Relaxed surfaces of Mn3TeO6 (R-3)

Miller indices refer to the conventional cell with roughly a = 8.8 Å, c = 10.7 Å. A slab's termination, or an adsorbate's site, needn't be the most stable one. Unless it was free, the lattice is the bulk crystal's, which may come from another functional.

A (21-31) slab (48 Mn, 96 O and 16 Te atoms), relaxed in r2SCAN:
160
Lattice="12.4408 0 0 -0.1895 13.8623 0 0 0 25.4458" pbc="T T F"
O 6.464 11.013 7.234
Te 12.02 13.733 7.213
O 0.156 12.016 7.673
O 4.355 12.792 7.661
O 10.251 13.314 7.698
O 9.23 9.884 7.813
O 3.491 10.028 7.807
Mn 4.881 11.134 7.911
O 11.266 4.422 8.02
O 5.066 4.283 8.122
O 2.583 5.977 8.106
O 8.596 6.116 8.136
O 11.781 7.662 8.147
Te 9.224 4.229 8.334
Mn 0.319 5.794 8.319
O 5.538 7.662 8.28
Mn 9.573 7.908 8.328
Te 3.129 4.148 8.361
Mn 6.501 5.764 8.38
Mn 3.412 7.939 8.371
Mn 1.618 10.704 8.49
Mn 10.494 11.306 8.549
Mn 7.617 10.301 8.568
Mn 8.942 0.517 8.71
O 0.298 0.874 8.706
O 4.335 1.649 8.717
Mn 5.991 2.571 8.852
O 7.065 1.09 8.963
O 10.076 2.282 8.995
Mn 3.552 13.788 8.953
Mn 11.879 2.96 9.083
O 7.344 3.92 9.218
O 1.013 3.967 9.26
O 1.684 8.724 9.336
O 11.978 10.198 9.53
O 8.618 11.911 9.546
O 2.635 12.121 9.535
O 7.853 8.605 9.592
O 5.824 10.196 9.562
Te 12.279 8.33 9.877
Te 5.985 8.271 10.048
O 9.64 4.576 10.23
O 3.438 4.311 10.257
O 0.22 6.486 10.353
O 10.459 7.969 10.42
O 6.326 6.416 10.455
O 4.146 7.976 10.495
O 2.742 0.48 10.635
O 10.967 12.627 10.726
Mn 0.279 0.164 10.781
Mn 6.631 0.28 10.862
O 8.914 0.406 10.877
O 11.889 2.157 10.891
O 4.779 12.831 10.906
O 5.632 2.263 10.997
Mn 9.614 2.362 11.117
Mn 1.426 4.935 11.139
Mn 3.493 2.323 11.155
Mn 7.733 4.994 11.208
Te 9.14 12.437 11.334
Mn 4.536 5.786 11.383
Mn 10.762 5.982 11.403
Mn 2.545 8.879 11.414
Te 2.94 12.552 11.411
Mn 8.818 8.69 11.511
O 0.419 8.905 11.649
Mn 11.977 10.939 11.625
Mn 5.744 11.008 11.714
O 6.477 8.925 11.78
O 9.618 10.614 11.805
O 1.077 12.369 11.797
O 3.399 10.737 11.889
O 7.304 12.324 11.956
O 1.788 3.038 12.205
O 8.011 3.109 12.297
O 12.033 4.563 12.332
O 2.691 6.167 12.251
O 8.796 6.46 12.255
O 5.859 4.635 12.476
Te 12.382 2.705 12.686
Te 6.155 2.761 12.76
O 0.237 0.831 12.969
O 6.504 0.904 13.113
O 10.526 2.357 13.149
O 4.308 2.429 13.24
O 9.552 12.869 13.19
O 3.215 13.162 13.194
O 11.043 7.005 13.489
O 4.829 6.96 13.648
O 2.508 8.592 13.557
O 8.729 8.715 13.64
Mn 0.162 8.321 13.732
O 11.87 10.404 13.665
Mn 6.37 8.389 13.82
O 5.487 10.423 13.797
Mn 9.53 10.639 13.935
Te 2.967 6.777 14.035
Mn 3.362 10.45 14.032
Mn 7.586 13.347 14.044
Te 9.207 6.892 14.112
Mn 1.371 13.543 14.063
Mn 10.804 0.473 14.238
Mn 4.67 0.532 14.307
Mn 2.603 3.144 14.291
Mn 8.923 3.105 14.329
O 0.465 3.204 14.448
O 1.127 6.498 14.54
O 6.647 3.31 14.554
O 9.623 5.061 14.568
Mn 11.905 5.186 14.584
Mn 5.817 5.303 14.665
O 7.38 6.702 14.719
O 3.354 4.987 14.81
O 1.76 11.353 14.95
O 7.888 11.36 15.026
O 12.021 12.913 14.991
O 5.686 12.843 15.093
O 8.897 0.891 15.216
O 2.658 1.156 15.189
Te -0.079 11.058 15.397
Te 6.069 10.999 15.569
O 3.272 7.207 15.911
O 9.729 7.418 15.899
O 0.083 9.133 15.883
O 6.37 9.13 15.915
O 10.494 10.724 15.854
O 4.223 10.604 16.11
O 5.083 1.5 16.186
O 11.193 1.547 16.227
Mn 6.657 2.507 16.363
O 8.46 3.185 16.451
O 11.472 4.377 16.483
Mn 2.355 5.541 16.493
Mn 0.105 2.896 16.594
O 1.761 3.818 16.728
O 5.799 4.593 16.74
Mn 9.596 4.949 16.736
Mn 7.854 8.023 16.897
Mn 10.731 9.028 16.878
Mn 4.289 8.624 16.956
Te 9.313 1.238 17.112
Te 2.967 1.318 17.084
Mn 2.495 11.389 17.075
Mn 8.775 11.421 17.118
Mn 5.587 13.535 17.127
Mn 11.846 13.565 17.066
O 0.369 11.667 17.166
O 1.03 1.184 17.323
O 6.567 11.667 17.299
O 9.751 13.213 17.309
O 3.323 13.352 17.339
O 7.27 1.045 17.425
Mn 1.025 8.194 17.534
O 2.416 9.301 17.638
O 9.118 9.445 17.633
O 8.097 6.015 17.747
O 1.552 6.536 17.785
O 5.751 7.313 17.773
Te 6.328 5.596 18.233
O 11.883 8.315 18.211
